Relaxed crystal structures

LaTeF (P63/mmc), relaxed in HSE06:
{"group": "P6_3/mmc", "cell": {"a": 4.3, "c": 9.048}, "sites": [["La", "2c", "1/3", "2/3", 0.25], ["Te", "2a", 0, 0, 0], ["F", "2d", "1/3", "2/3", 0.75]]}

BaCuTeF (P4/nmm), relaxed in HSE06:
{"group": "P4/nmm", "origin": 2, "cell": {"a": 4.432, "c": 9.48}, "sites": [["Ba", "2c", 0.25, 0.25, 0.1557], ["Cu", "2b", 0.75, 0.25, 0.5], ["Te", "2c", 0.25, 0.25, 0.6614], ["F", "2a", 0.75, 0.25, 0]]}

BaAgTeF (P4/nmm), relaxed in HSE06:
{"group": "P4/nmm", "origin": 2, "cell": {"a": 4.55, "c": 9.74}, "sites": [["Ba", "2c", 0.25, 0.25, 0.1456], ["Ag", "2b", 0.75, 0.25, 0.5], ["Te", "2c", 0.25, 0.25, 0.685], ["F", "2a", 0.75, 0.25, 0]]}

LiBaTeF (P4/nmm), relaxed in HSE06:
{"group": "P4/nmm", "origin": 2, "cell": {"a": 4.501, "c": 9.763}, "sites": [["Ba", "2c", 0.25, 0.25, 0.1474], ["Li", "2b", 0.75, 0.25, 0.5], ["Te", "2c", 0.25, 0.25, 0.6689], ["F", "2a", 0.75, 0.25, 0]]}

LiRaTeF (P4/nmm), relaxed in HSE06:
{"group": "P4/nmm", "origin": 2, "cell": {"a": 4.603, "c": 9.884}, "sites": [["Ra", "2c", 0.25, 0.25, 0.152], ["Li", "2b", 0.75, 0.25, 0.5], ["Te", "2c", 0.25, 0.25, 0.6624], ["F", "2a", 0.75, 0.25, 0]]}

LiAcTeF2 (R-3m), relaxed in HSE06:
{"group": "R-3m", "cell": {"a": 4.398, "c": 36.507}, "sites": [["Ac", "6c", 0, 0, 0.3832], ["Li", "6c", 0, 0, 0.1415], ["Te", "6c", 0, 0, 0.2184], ["F", "6c", 0, 0, 0.3146], ["F", "6c", 0, 0, 0.0447]]}

LiLaTeF2 (R-3m), relaxed in HSE06:
{"group": "R-3m", "cell": {"a": 4.283, "c": 35.899}, "sites": [["La", "6c", 0, 0, 0.3821], ["Li", "6c", 0, 0, 0.1418], ["Te", "6c", 0, 0, 0.22], ["F", "6c", 0, 0, 0.3152], ["F", "6c", 0, 0, 0.0442]]}

CaAc2Te2F4 (P-3m1), relaxed in HSE06:
{"group": "P-3m1", "cell": {"a": 4.386, "c": 12.134}, "sites": [["Ac", "2d", "1/3", "2/3", 0.15], ["Ca", "1b", 0, 0, 0.5], ["Te", "2d", "1/3", "2/3", 0.6542], ["F", "2d", "1/3", "2/3", 0.9435], ["F", "2c", 0, 0, 0.1346]]}

NaAcTeF2 (R-3m), relaxed in HSE06:
{"group": "R-3m", "cell": {"a": 4.486, "c": 38.625}, "sites": [["Ac", "6c", 0, 0, 0.3799], ["Na", "6c", 0, 0, 0.1415], ["Te", "6c", 0, 0, 0.2263], ["F", "6c", 0, 0, 0.3158], ["F", "6c", 0, 0, 0.042]]}

LiAcTeF2 (P-3m1), relaxed in HSE06:
{"group": "P-3m1", "cell": {"a": 4.374, "c": 12.388}, "sites": [["Ac", "2d", "1/3", "2/3", 0.1471], ["Li", "2d", "1/3", "2/3", 0.4325], ["Te", "2d", "1/3", "2/3", 0.6571], ["F", "2d", "1/3", "2/3", 0.9436], ["F", "2c", 0, 0, 0.1332]]}

LiAcTeF2 (R3m), relaxed in HSE06:
{"group": "R3m", "cell": {"a": 4.401, "c": 18.063}, "sites": [["Ac", "3a", 0, 0, 0], ["Te", "3a", 0, 0, 0.8033], ["Li", "3a", 0, 0, 0.516], ["F", "3a", 0, 0, 0.6169], ["F", "3a", 0, 0, 0.327]]}

LiAcTeF2 (R-3m), relaxed in HSE06:
{"group": "R-3m", "cell": {"a": 4.385, "c": 36.612}, "sites": [["Ac", "6c", 0, 0, 0.1016], ["Li", "6c", 0, 0, 0.3589], ["Te", "3a", 0, 0, 0], ["Te", "3b", 0, 0, 0.5], ["F", "6c", 0, 0, 0.4079], ["F", "6c", 0, 0, 0.2369]]}

LiLaTeF2 (R3m), relaxed in HSE06:
{"group": "R3m", "cell": {"a": 4.279, "c": 17.891}, "sites": [["La", "3a", 0, 0, 0], ["Te", "3a", 0, 0, 0.7995], ["Li", "3a", 0, 0, 0.5162], ["F", "3a", 0, 0, 0.6168], ["F", "3a", 0, 0, 0.3256]]}
